Relaxed structures: Fd-3m NdPt2(111) on Fm-3m Pt(111)

1 cell of NdPt2(111) on 4 of Pt(111), with [01-1] along [10-1]; the film is strained by +1.7% and +1.7% in the plane and −1.4% along its normal. The learned potential PET-MAD placed the film on the substrate, for up to three pairs of terminations. DFT then relaxed up to 6 Å on each side of the interface, with the rest of the substrate held and the rest of the film rigid, and the same atoms of each slab alone.

The interface (6 Nd and 36 Pt atoms), relaxed in r2SCAN+rVV10:
42
Lattice="5.5655 0 0 -2.7828 4.8199 0 0 0 38.4" pbc="T T F"
Pt 1.393 0.808 6.732
Pt 4.176 0.808 6.732
Pt 0.002 3.218 6.732
Pt 2.785 3.218 6.732
Pt 0.001 1.607 9.023
Pt 2.784 1.607 9.023
Pt -1.39 4.017 9.023
Pt 1.392 4.017 9.023
Pt 0 0 11.274
Pt 2.783 0 11.274
Pt -1.391 2.41 11.274
Pt 1.391 2.41 11.274
Pt 1.376 0.8 13.531
Pt 4.163 0.813 13.511
Pt -0.03 3.233 13.53
Pt 2.779 3.232 13.53
Pt -0.06 1.599 15.759
Pt 2.808 1.598 15.752
Pt 1.373 4.082 15.757
Pt -1.412 4.034 15.99
Pt 1.386 2.423 17.745
Pt 2.783 0.005 18.381
Pt -1.388 2.42 18.382
Pt -2.764 4.817 18.388
Nd 1.397 2.41 20.349
Pt 4.182 0.806 20.605
Nd -1.387 4.018 21.033
Pt -0.008 1.597 22.886
Pt 2.807 1.599 22.884
Pt 1.401 4.038 22.885
Nd -1.378 4.017 24.481
Pt 1.393 2.416 25.065
Nd 4.18 0.809 25.56
Pt 1.4 0.813 27.233
Pt 0.003 3.22 27.232
Pt 2.789 3.218 27.226
Nd 4.176 0.805 28.94
Pt -1.388 4.02 29.41
Nd 1.39 2.414 30.579
Pt 2.808 0.024 31.568
Pt 5.535 0.023 31.564
Pt 4.174 2.386 31.566

The strained slab of Fd-3m NdPt2(111) alone (6 Nd and 12 Pt atoms), relaxed in r2SCAN+rVV10:
18
Lattice="5.5655 0 0 -2.7828 4.8199 0 0 0 25.6" pbc="T T F"
Nd 1.396 2.42 7.18
Pt 4.217 0.794 7.635
Nd -1.398 4.034 8.358
Pt 2.782 1.622 9.836
Pt 0.007 1.622 9.878
Pt 1.393 4.025 9.877
Nd -1.366 4.019 11.623
Pt 1.414 2.411 12.083
Nd 4.192 0.809 12.595
Pt 1.412 0.814 14.268
Pt 0.014 3.22 14.268
Pt 2.801 3.218 14.261
Nd 4.187 0.805 15.975
Pt -1.376 4.02 16.445
Nd 1.402 2.414 17.614
Pt 2.82 0.024 18.603
Pt 5.547 0.023 18.599
Pt 4.186 2.386 18.601

The interface (6 Nd and 36 Pt atoms), relaxed in r2SCAN+rVV10:
42
Lattice="5.5655 0 0 -2.7828 4.8199 0 0 0 40.32" pbc="T T F"
Pt 1.393 0.808 7.104
Pt 4.176 0.808 7.104
Pt 0.002 3.218 7.104
Pt 2.785 3.218 7.104
Pt 0.001 1.607 9.395
Pt 2.784 1.607 9.395
Pt -1.39 4.017 9.395
Pt 1.392 4.017 9.395
Pt 0 0 11.647
Pt 2.783 0 11.647
Pt -1.391 2.41 11.647
Pt 1.391 2.41 11.647
Pt 1.373 0.815 13.905
Pt 4.155 0.811 13.889
Pt -0.016 3.227 13.889
Pt 2.762 3.226 13.888
Pt -0.037 1.63 16.153
Pt 2.759 1.63 16.154
Pt -1.421 4.029 16.154
Pt 1.364 4.035 16.183
Pt 2.753 0.02 18.468
Pt 5.551 0.024 18.474
Pt 1.365 2.414 18.474
Pt 4.146 2.428 18.484
Pt 1.378 0.813 20.65
Nd 1.381 4.024 20.902
Pt -0.004 1.612 22.795
Pt 2.774 1.613 22.795
Pt -1.399 4.025 22.795
Nd 1.395 4.019 24.331
Pt -1.389 2.412 24.952
Nd 1.393 0.807 25.46
Pt 4.181 0.811 27.125
Pt 0.004 3.215 27.119
Pt 2.783 3.217 27.125
Nd 1.392 0.804 28.815
Pt 1.393 4.019 29.358
Nd -1.391 2.415 29.824
Pt 0.024 0.008 31.588
Pt 2.777 0.028 31.593
Pt 1.385 2.404 31.597
Nd 4.153 2.408 33.084

The strained slab of Fd-3m NdPt2(111) alone (6 Nd and 12 Pt atoms), relaxed in r2SCAN+rVV10:
18
Lattice="5.5655 0 0 -2.7828 4.8199 0 0 0 25.6" pbc="T T F"
Pt 1.415 0.787 6.615
Nd 1.35 4.055 7.054
Pt 0.032 1.615 8.791
Pt 2.79 1.584 8.805
Pt -1.399 4.029 8.808
Nd 1.414 4.01 10.398
Pt -1.372 2.402 10.939
Nd 1.409 0.8 11.478
Pt 4.196 0.804 13.125
Pt 0.019 3.208 13.119
Pt 2.798 3.21 13.125
Nd 1.407 0.798 14.815
Pt 1.408 4.012 15.358
Nd -1.377 2.409 15.824
Pt 0.039 0.001 17.589
Pt 2.792 0.021 17.594
Pt 1.4 2.397 17.597
Nd 4.168 2.401 19.084

The interface (6 Nd and 36 Pt atoms), relaxed in r2SCAN+rVV10:
42
Lattice="5.5655 0 0 -2.7828 4.8199 0 0 0 40.32" pbc="T T F"
Pt 1.393 0.808 6.91
Pt 4.176 0.808 6.91
Pt 0.002 3.218 6.91
Pt 2.785 3.218 6.91
Pt 0.001 1.607 9.201
Pt 2.784 1.607 9.201
Pt -1.39 4.017 9.201
Pt 1.392 4.017 9.201
Pt 0 0 11.452
Pt 2.783 0 11.452
Pt -1.391 2.41 11.452
Pt 1.391 2.41 11.452
Pt 1.377 0.822 13.693
Pt 4.159 0.82 13.692
Pt -0.015 3.231 13.708
Pt 2.766 3.229 13.695
Pt -0.033 1.633 15.963
Pt 2.748 1.649 15.962
Pt -1.437 4.069 15.96
Pt 1.367 4.067 15.97
Pt 2.746 0.028 18.281
Pt -1.387 2.49 18.254
Pt 1.328 2.482 18.268
Pt 5.529 0.056 18.38
Nd 2.794 1.741 20.577
Pt 0.028 1.742 22.34
Pt -1.388 4.189 22.326
Pt 1.447 4.192 22.328
Nd 2.814 1.78 23.884
Pt 0.034 3.393 24.448
Nd 0.039 0.171 24.986
Pt 2.821 0.176 26.629
Pt -1.347 2.582 26.629
Pt 1.43 2.582 26.622
Nd 0.034 0.172 28.308
Pt 2.82 1.781 28.839
Nd 0.036 3.385 29.428
Pt 1.433 0.978 31.039
Pt 4.209 0.973 31.042
Pt 2.823 3.388 31.048
Nd 0.034 3.396 32.932
Pt 0.052 0.2 33.236

The strained slab of Fd-3m NdPt2(111) alone (6 Nd and 12 Pt atoms), relaxed in r2SCAN+rVV10:
18
Lattice="5.5655 0 0 -2.7828 4.8199 0 0 0 25.6" pbc="T T F"
Nd 2.813 1.833 6.666
Pt 0.173 1.808 8.102
Pt -1.446 4.133 8.104
Pt 1.386 4.375 8.105
Nd 2.822 1.826 9.85
Pt 0.041 3.434 10.27
Nd 0.048 0.215 10.811
Pt 2.831 0.214 12.484
Pt -1.337 2.62 12.485
Pt 1.44 2.619 12.478
Nd 0.045 0.209 14.164
Pt 2.83 1.819 14.695
Nd 0.047 3.423 15.284
Pt 1.444 1.015 16.894
Pt 4.22 1.011 16.898
Pt 2.834 3.425 16.903
Nd 0.044 3.434 18.788
Pt 0.063 0.238 19.092
